Relaxed structures: amorphous Ge50Ag17S21Se12

A learned potential made each cell by melting and quenching, and DFT then relaxed it at 0 K.

A cell of the glass, with its volume free (Ag16Ge49S21Se12), relaxed in r2SCAN+rVV10:
98
Lattice="12.9927 0 0 0 12.9927 0 0 0 12.9927" pbc="T T T"
Ge 12.381 11.148 0.024
Ge 4.677 8.716 0.373
Ge 1.224 5.221 0.468
Ge 9.936 10.901 0.546
S 2.808 10.058 0.843
Ag 3.514 3.866 0.92
Ag 2.152 0.314 1.08
Ge 0.49 9.273 1.212
Ag 12.29 0.318 1.329
Ag 0.817 2.753 1.439
Ge 4.339 6.337 1.378
Ge 6.546 10.098 1.351
Ag 9.214 0.139 1.631
Ag 12.029 4.919 1.833
Ge 8.904 9.054 1.788
Ge 7.922 2.704 2.046
S 4.791 1.531 2.086
S 10.85 7.757 2.113
Se 9.407 4.808 2.223
Ag 10.783 2.387 2.317
Ge 3.267 11.53 2.697
Se 2.389 7.149 2.828
Ag 5.696 3.798 2.862
S 5.969 6.316 3.06
Ge 2.851 2.08 3.221
Ag 2.505 4.544 3.422
Se 5.568 10.852 3.436
Ag 0.769 0.549 3.613
S 11.979 11.662 3.566
Ge 0.23 9.72 3.662
Ge 5.937 0.381 4.073
Ag 8.582 1.216 4.081
Ge 11.842 7.822 4.193
Ge 0.008 5.615 4.314
Se 8.602 9.58 4.401
Ge 9.726 11.769 4.376
Ge 9.187 5.646 4.607
Ge 2.384 10.262 4.695
Ge 11.424 2.478 4.868
Ge 2.906 7.873 5.088
Se 3.632 0.666 5.197
Ge 5.004 6.414 5.211
S 6.596 2.922 5.461
Ge 9.878 7.932 5.648
S 3.518 4.697 5.728
Se 11.146 4.753 5.845
S 0.487 1.907 5.856
Ge 7.108 5.103 5.859
S 9.891 1.564 6.335
Ge 1.655 6.052 6.352
S 6.961 12.458 6.5
Ge 10.676 12.391 6.666
Ge 1.918 11.273 6.894
S 6.177 8.947 7.046
Ge 0.076 0.009 7.072
Ge 6.631 1.624 7.474
Ge 4.214 1.169 7.567
Se 8.198 5.577 7.915
Se 0.98 9.354 8.011
Ge 9.842 8.955 8.113
Ge 6.168 10.98 8.153
Ge 3.801 11.896 8.323
Ge 7.507 7.898 8.601
S 2.885 2.595 8.694
Se 4.042 6.332 8.848
S 11.778 2.917 9.025
Se 10.132 12.466 9.038
Ge 9.563 1.986 9.134
S 11.161 7.31 9.146
Ag 7.302 3.419 9.153
Ge 4.739 3.923 9.244
Ge 1.48 6.376 9.314
Ge 12.437 0.735 9.435
Ge 1.672 9.957 10.288
Ge 5.826 7.156 10.39
Ag 7.132 10.929 10.493
Ge 2.676 12.395 10.517
S 12.43 10.523 10.78
Se 1.188 4.373 11.11
Ge 11.269 8.47 11.08
S 5.051 9.18 11.141
Ge 6.389 0.45 11.168
Ge 11.737 4.172 11.194
S 1.838 7.879 11.286
Se 8.194 4.359 11.474
Ge 9.022 9.533 11.55
S 9.697 1.202 11.589
S 4.681 3.797 11.585
Ag 0.462 0.354 11.726
Ag 2.553 2.141 11.919
S 4.263 0.007 12.079
Ge 6.126 5.496 12.344
Ag 10.303 5.889 12.545
Ge 11.587 2.12 12.638
Ge 7.82 2.175 12.579
Ge 12.985 7.325 12.683
S 8.401 7.686 12.816
Ge 7.543 11.893 12.951

A cell of the glass, with its volume free (Ag18Ge51S21Se12), relaxed in r2SCAN+rVV10:
102
Lattice="13.0694 0 0 0 13.0694 0 0 0 13.0694" pbc="T T T"
Ag 3.064 7.118 0.05
Ge 9.974 3.556 0.287
Ge 11.569 1.567 0.441
Ag 4.387 4.65 0.415
Ge 8.323 11.767 0.645
Ge 7.987 7.833 0.792
Ge 2.932 2.41 0.868
Ge 4.659 0.57 1.122
S 12.426 6.222 1.231
S 9.971 0.054 1.631
Ag 0.63 1.502 1.822
Ge 8.729 2.007 1.825
S 6.341 4.224 1.882
Ge 5.087 7.126 1.97
Ge 1.985 8.428 2.087
Ge 10.55 5.066 2.23
Ge 7.911 9.883 2.216
Ge 6.31 2.009 2.337
Se 5.455 9.701 2.345
S 11.495 9.805 2.368
Ag 2.653 5.807 2.55
Ge 0.035 11.608 2.614
Se 8.873 6.719 2.726
Ge 12.7 7.857 2.878
Ge 3.813 12.241 3.084
Ge 2.811 3.171 3.231
Ag 0.506 4.133 3.458
Ge 2.088 10.449 3.539
Se 9.636 2.828 3.987
Se 2.163 0.721 4.059
Ge 9.738 9.554 4.098
Ge 12.104 2.138 4.292
Ge 11.848 5.859 4.275
Ge 11.94 12.685 4.56
S 9.665 11.997 4.711
Se 5.766 12.381 4.651
Ge 6.168 1.748 4.776
Ag 5.999 9.459 4.956
Ag 1.375 6.257 5.119
Se 3.701 7.847 5.243
S 7.145 5.02 5.279
Ge 4.088 2.94 5.373
Ge 8.185 2.821 6.003
Ge 2.272 9.84 5.98
Se 10.658 5.644 6.326
S 12.809 2.765 6.371
Ge 8.468 6.599 6.439
Se 0.209 8.51 6.35
Ge 5.36 4.641 6.661
Ge 8.036 9.103 6.654
Se 12.745 12.148 6.81
Ge 9.713 11.165 6.944
Ag 5.086 11.421 7.021
Ag 2.341 12.244 7.078
Ge 4.736 6.959 7.245
Ge 3.281 1.515 7.27
Ge 1.774 4.943 7.4
S 7.589 12.092 7.66
S 10.056 0.983 7.926
Ge 12.333 1.217 7.947
Ge 5.818 9.018 8.041
S 5.323 1.228 8.299
Ge 6.46 3.234 8.528
Ag 3.333 9.942 8.523
S 13.067 5.583 8.694
S 3.04 6.546 8.671
Ge 0.346 7.835 8.697
S 2.402 3.113 8.766
Se 7.755 5.981 8.796
Ge 8.837 8.825 9.127
S 11.018 7.879 9.219
Ge 8.793 2.348 9.313
S 10.343 3.946 9.651
Ag 4.016 12.462 9.68
S 13.041 11.055 9.92
Ge 7.87 12.218 9.901
Ge 0.523 2.124 10.032
S 9.686 10.841 10.017
Ge 6.743 7.887 10.132
Ge 1.54 9.44 10.302
S 2.09 0.591 10.801
Se 5.757 3.788 10.83
Ag 4.077 5.843 10.847
Ge 9.089 5.354 10.969
Ag 4.07 8.74 10.98
Se 5.922 11.159 11.026
Ag 12.572 4.212 11.116
Ge 11.077 6.865 11.261
Ag 3.767 2.324 11.397
S 11.421 0.55 11.467
Ge 8.551 1.074 11.453
Ge 12.494 11.483 12.079
Ge 0.366 6.612 12.212
Ge 10.109 10.651 12.323
Ge 6.436 0.009 12.542
Ag 1.848 4.432 12.517
Ag 5.941 7.154 12.491
S 10.015 8.387 12.73
Ag 7.527 4.475 12.764
Ge 1.082 9.426 12.876
S 2.81 11.031 13.022
Ge 1.382 12.811 12.987

A cell of the glass, with its volume free (Ag16Ge49S21Se12), relaxed in r2SCAN+rVV10:
98
Lattice="13.0081 0 0 0 13.0081 0 0 0 13.0081" pbc="T T T"
Ge 1.875 11.55 0.085
Ge 12.35 8.655 0.162
Ag 5.291 3.402 0.271
Ge 5.095 7.223 0.277
Ge 7.682 2.109 0.38
Ge 9.024 6.01 0.479
S 5.688 11.823 0.547
S 8.014 9.458 1.138
Se 12.065 1.042 1.316
Se 9.543 3.634 1.264
Se 2.309 2.493 1.467
Ge 11.114 6.902 1.48
S 12.062 10.524 1.511
Ge 0.007 5.41 1.772
Ge 6.285 10.454 2.225
Ag 4.664 1.778 2.428
Ge 7.17 5.965 2.394
S 4.328 9.228 2.369
Se 1.551 7.075 2.503
Ge 2.309 11.674 2.571
Se 8.169 0.445 2.694
Ge 1.118 0.899 2.837
Ag 5.002 4.563 2.786
Ag 7.017 2.735 3.502
S 12.635 4.076 3.514
S 10.876 7.879 3.477
Ge 10.385 0.873 3.63
S 4.1 12.65 3.625
Ge 1.765 3.213 3.999
Se 7.309 7.991 4.002
Se 8.578 4.771 4.071
Ge 0.007 7.923 4.198
Ge 0.962 10.23 4.179
Ge 6.469 12.089 4.173
Ge 4.903 8.384 4.366
S 10.601 11.686 4.465
Ge 4.215 5.994 4.751
Ag 4.606 2.901 5.04
Ag 11.031 2.83 5.293
Ag 0.577 1.171 5.435
Ge 12.686 11.776 5.555
Ag 6.742 1.156 5.876
S 2.334 5.844 6.031
Ge 7.974 6.39 5.972
Ge 4.645 10.268 6.01
Se 2.239 9.844 6.344
S 7.861 10.779 6.367
S 5.742 5.8 6.531
Ge 9.3 1.357 6.628
Ge 3.012 1.65 6.608
Ge 12.715 7.329 6.685
Ge 9.821 11.912 6.71
Ge 6.802 3.642 6.785
Se 11.718 5.121 6.795
Ge 4.765 12.74 6.795
Ag 0.973 3.539 6.875
S 10.863 8.574 7.237
Ag 9.168 4.524 7.526
Ge 7.76 8.776 7.486
Ag 11.899 1.643 7.695
Ge 2.098 7.537 7.664
S 5.282 8.836 7.714
Ge 11.824 10.663 7.674
Ag 1.329 0.081 7.977
S 5.725 12.345 8.799
Ge 3.585 2.393 8.95
S 5.645 3.501 8.886
Ge 8.595 1.524 8.991
Ag 12.246 4.116 9.193
S 2.15 4.238 9.26
Ge 2.496 11.266 9.412
Ag 9.309 8.288 9.527
Ge 4.897 10.303 9.546
Ag 0.14 10.306 9.889
Ge 0.313 1.231 10.089
Ge 9.319 4.003 10.074
S 9.534 12.7 10.091
Ag 10.861 1.908 10.303
Ge 6.491 1.873 10.375
Ge 4.194 6.552 10.44
Ge 7.06 9.396 10.507
Se 12.394 6.066 11.044
Ge 9.857 6.218 11.025
Ge 1.618 2.988 11.145
S 6.476 7.267 11.236
Se 10.956 9.599 11.338
Ge 3.85 1.907 11.519
S 7.48 3.694 11.515
Se 3.497 12.411 11.45
S 3.602 8.616 11.764
Ge 1.455 9.41 11.919
Ge 0.051 12.961 12.208
Ge 8.995 12.905 12.386
S 3.875 5.344 12.467
Ge 7.495 10.924 12.484
Ge 0.142 4.331 12.584
Ge 11.18 2.809 12.662
Ge 11.125 11.616 12.736

A cell of the glass, with its volume free (Ag18Ge51S21Se12), relaxed in r2SCAN+rVV10:
102
Lattice="13.0437 0 0 0 13.0437 0 0 0 13.0437" pbc="T T T"
Ag 2.12 7.361 0.31
Ag 12.728 10.297 0.335
S 7.466 0.735 0.37
Ag 12.186 7.327 0.424
Ge 7.971 4.207 0.489
Ge 8.828 8.988 0.475
Ge 0.988 4.32 0.801
S 4.2 0.341 0.948
Ag 4.105 8.961 1.217
Ag 12.206 12.998 1.228
Ge 6.221 2.596 1.326
Ge 3.661 3.74 1.25
Se 6.707 8.106 1.276
Ge 11.713 4.284 1.704
S 9.983 7.449 1.747
Ag 10.247 10.954 1.718
S 10.812 2.142 2.043
Ge 4.077 11.374 1.99
Ge 8.079 6.035 2.179
Se 4.786 5.489 2.439
S 12.938 9.04 2.55
Ge 8.009 0.089 2.846
Ge 2.059 8.058 2.812
S 2.578 2.556 2.971
S 1.054 6.013 3.229
Ge 12.714 11.332 3.18
S 6.903 2.111 3.477
Ge 2.132 11.666 3.489
Ag 6.457 9.104 3.641
Se 6.019 11.695 3.626
Ge 10.316 4.885 3.672
Ag 12.303 1.322 3.843
S 9.316 10.137 4.042
Ag 4.553 1.268 4.088
Ge 7.194 6.457 4.487
Ge 9.128 8.044 4.793
Ge 2.376 9.573 4.804
Ge 4.715 4.98 4.917
S 11.048 6.775 4.95
Se 9.736 0.428 5.142
Ge 2.78 3.404 5.093
Se 12.034 3.666 5.205
Ge 1.026 5.253 5.38
Ge 2.893 12.727 5.599
Ge 12.217 11.227 5.67
Ge 0.527 0.267 5.761
S 8.374 4.698 5.805
S 3.866 6.901 5.928
Ge 5.538 8.563 5.909
Se 0.305 9.072 5.958
Ag 5.48 12.605 6.191
Ge 9.75 11.188 6.27
Ge 3.909 10.315 6.606
Ge 6.341 4.01 6.712
Ag 3.759 1.764 6.839
Ge 10.081 5.958 7.052
Ge 6.727 1.574 7.214
S 9.128 8.176 7.162
Ge 9.271 1.475 7.253
Ge 11.274 3.146 7.609
Ge 6.885 7.739 7.819
Se 12.945 1.258 8.001
Se 0.558 6.191 7.978
Ag 3.335 5.898 8.298
Ge 5.989 5.618 8.566
Ge 0.662 8.597 8.626
S 3.416 3.313 8.683
S 11.84 9.891 8.708
S 6.941 10.967 8.721
S 10.019 12.855 8.679
Ge 3 9.543 8.818
Se 2.06 11.852 8.906
Ag 4.679 12.077 9.061
Ge 1.253 2.947 9.249
Ge 6.95 1.334 9.633
Ge 12.349 4.695 9.615
Ge 6.986 8.98 9.968
Ge 8.262 12.333 10.04
Ge 7.825 5.017 10.086
Ag 4.641 7.656 10.218
S 8.371 2.859 10.434
Ge 10.091 6.028 10.598
S 5.054 0.944 10.784
Ge 11.391 9.63 10.915
Ge 0.968 12.396 11.026
Ge 9.23 8.347 11.105
Se 1.92 1.69 11.266
S 2.931 5.859 11.269
Ge 0.479 8.224 11.297
Se 11.385 2.689 11.462
Ag 2.963 9.415 11.512
Ge 4.192 3.87 11.602
Ge 11.513 12.103 11.617
Ge 0.566 5.619 11.72
Se 6.484 5.504 12.065
Ag 5.73 9.925 12.071
Ag 8.788 11.325 12.346
Ge 5.679 12.525 12.494
Ge 10.334 4.618 12.689
S 1.936 11.323 12.714
Ag 9.915 0.86 12.762
Ge 0.206 2.033 13.024

A cell of the glass, with its volume free (Ag16Ge49S21Se12), relaxed in r2SCAN+rVV10:
98
Lattice="13.0065 0 0 0 13.0065 0 0 0 13.0065" pbc="T T T"
S 5.911 4.598 0.102
Ag 9.028 10.156 0.069
Ge 9.285 5.738 0.591
Ge 1.138 7.736 0.578
Ge 4.282 3.001 0.672
Ge 10.036 12.55 0.745
S 2.8 6.199 0.941
Ge 11.068 4.059 1.226
Ag 6.209 8.116 1.226
Ge 8.735 8.019 1.52
Ag 11.379 10.591 1.706
Ge 3.562 11.551 1.719
S 6.524 0.957 1.815
Ge 10.177 1.802 1.806
Ge 7.395 4.681 1.802
Ge 0.253 12.681 1.904
Ge 5.93 10.539 2.038
Ge 7.844 12.096 1.957
Se 12.567 8.277 2.341
Ag 2.415 4.299 2.734
Ge 7.91 2.441 2.771
S 2.832 9.484 2.866
Se 2.384 0.125 3.218
Ag 4.158 2.187 3.195
Se 6.014 6.177 3.174
S 11.915 1.165 3.284
Se 11.639 4.685 3.512
Ge 0.429 2.963 3.599
Ge 0.636 10.202 3.627
Se 9.549 7.604 3.841
S 8.735 12.446 4.14
S 1.503 6.251 4.177
Ge 6.255 9.686 4.312
Ge 10.558 10.954 4.383
Ge 4.616 4.545 4.553
Ge 7.398 7.497 4.918
Ge 3.951 9.117 4.941
Se 5.45 0.644 5.113
Ge 7.225 2.255 5.132
Ge 3.406 6.643 5.362
Ag 10.26 3.998 5.607
Ge 7.703 11.059 5.772
S 12 12.346 5.87
Ge 0.347 3.129 6.114
Ge 0.284 5.727 6.108
S 6.206 4.003 6.171
Se 0.694 9.268 6.151
Ag 8.12 5.602 6.432
Ag 10.848 6.739 6.399
Ag 9.652 9.549 6.505
Ge 9.187 1.804 6.559
S 2.564 12.341 6.736
Ge 11.631 1.381 6.992
Ge 2.866 10.13 6.955
Se 2.62 2.681 7.246
Ge 4.346 0.655 7.422
S 2.259 6.477 7.378
Ge 11.895 10.528 7.353
S 5.92 9.538 7.612
Ge 7.843 12.885 7.579
Ag 9.159 3.739 8.233
Ge 3.918 4.945 8.287
Ge 8.023 9.135 8.489
S 8.043 6.802 8.617
Ge 11.338 6.884 8.964
S 9.348 11.885 8.965
S 0.082 11.394 9.117
Ge 4.298 9.391 9.193
Ag 12.618 0.845 9.392
Ag 9.955 1.327 9.379
Ge 7.232 1.69 9.353
Ge 1.641 2.264 9.623
S 5.576 3.238 9.788
S 10.362 4.983 10.076
Ge 2.305 4.645 10.248
Ge 0.479 6.398 10.248
S 1.357 8.547 10.189
Se 4.717 6.974 10.269
S 10.715 8.645 10.301
S 3.202 0.685 10.488
Ge 7.17 6.764 10.689
Ge 11.489 2.942 10.774
Ge 12.536 10.029 10.951
Ge 7.69 9.313 11.057
Se 5.548 10.492 11.202
Ag 9.419 12.313 11.345
Se 6.87 0.655 11.549
Ge 4.808 1.913 11.491
Ge 8.334 4.643 11.561
Ag 9.166 2.151 11.959
Ge 2.25 9.506 12.185
S 12.697 6.404 12.428
Ge 4.577 8.459 12.367
Ag 2.364 12.096 12.388
Ge 2.395 4.313 12.666
Se 0.214 0.897 12.763
Ge 0.015 3.377 12.792
Ag 10.763 8.015 12.862

A cell of the glass, with its volume free (Ag18Ge51S21Se12), relaxed in r2SCAN+rVV10:
102
Lattice="13.1465 0 0 0 13.1465 0 0 0 13.1465" pbc="T T T"
Ge 8.31 2.348 0.325
Ag 8.609 9.646 0.462
Ge 10.286 6.25 0.728
S 1.302 12.952 0.823
S 8.249 7.266 1
S 12.55 10.446 1.07
Ge 12.2 12.735 1.324
S 2.327 5.957 1.549
S 8.428 0.462 1.637
Ge 9.456 4.098 1.646
Ag 3.686 0.467 1.732
Ag 5.086 2.852 1.734
Ge 4.616 5.457 1.978
Ge 4.8 9.39 2.072
Ge 10.728 9.583 2.146
Se 11.828 7.311 2.322
S 6.831 10.277 2.637
Ge 0.556 4.746 2.848
S 10.995 3.127 3.017
S 3.679 11.199 3.107
Ag 10.63 0.523 3.197
Ge 7.416 7.152 3.186
Ge 6.425 1.22 3.311
S 2.06 2.999 3.43
Se 7.94 4.672 3.422
Ge 4.72 7.448 3.644
Ge 5.801 11.907 3.888
S 2.334 7.943 4.049
Ge 1.517 10.2 4.087
S 11.34 10.492 4.283
Ge 4.168 4.154 4.388
S 0.657 0.044 4.676
Ge 8.523 0.783 4.814
Ge 10.142 4.422 4.768
Ag 11.257 6.826 4.87
Ge 9.085 10.818 4.923
Ge 1.176 6.182 5.001
Se 8.913 8.147 5.028
Se 4.62 1.821 5.129
Ge 1.545 2.024 5.54
S 12.608 3.326 5.848
S 6.148 5.065 5.835
Ag 11.443 12.708 5.865
S 9.063 2.78 6.059
Ge 5.663 7.376 6.112
S 2.784 4.924 6.204
Ag 12.377 9.177 6.17
Se 5.782 11.371 6.322
Se 1.928 10.245 6.512
Ge 7.137 0.244 6.847
Ge 0.908 12.433 6.901
Ge 11.036 1.844 7.027
Ge 0.032 6.889 7.141
Ge 7.998 7.396 7.285
Ag 10.282 5.997 7.371
Ge 9.693 10.967 7.392
Ge 5.241 1.686 7.523
Ge 3.799 6.559 7.532
Ge 6.351 3.945 7.822
Ge 12.782 4.521 7.832
Ag 2.619 1.324 8.034
Ag 12.072 11.085 8.319
Ge 1.871 7.527 8.725
Ag 11.549 8.182 8.74
Ge 8.656 12.789 8.667
Ge 8.59 4.67 8.778
Ge 9.174 8.98 8.774
Ag 4.571 12.244 8.759
Se 1.396 3.678 9.201
Se 4.721 5.1 9.205
Ge 10.986 3.459 9.256
Ag 11.22 0.435 9.525
Ge 0.708 0.477 9.618
Ag 8.78 2.044 9.58
Ag 5.248 9.607 9.718
Ge 2.685 9.671 9.75
S 0.878 11.136 9.922
Ge 6.994 11.506 9.909
Ge 6.287 7.081 10.333
Ag 10.117 11.074 10.524
S 8.163 5.763 10.71
Ge 7.84 9.378 10.939
Se 4.517 2.373 10.983
Ge 3.648 13.105 11.023
Ag 12.824 2.536 11.073
Ge 1.65 6.77 11.087
Se 12.449 7.471 11.154
Ge 6.941 2.114 11.354
Ge 11.21 5.348 11.649
Ag 12.543 10.207 11.752
Ge 6.785 12.857 11.872
Ge 1.572 1.041 12.098
S 10.177 2.046 12.147
Se 2.296 8.951 12.151
Ge 10.959 12.97 12.245
Se 5.071 6.577 12.456
Ge 4.822 9.016 12.598
Ge 1.926 4.865 12.698
S 4.815 12.349 12.914
Ge 3.204 2.694 13.049
S 12.879 4.255 13.001
Ge 8.752 12.045 13.05
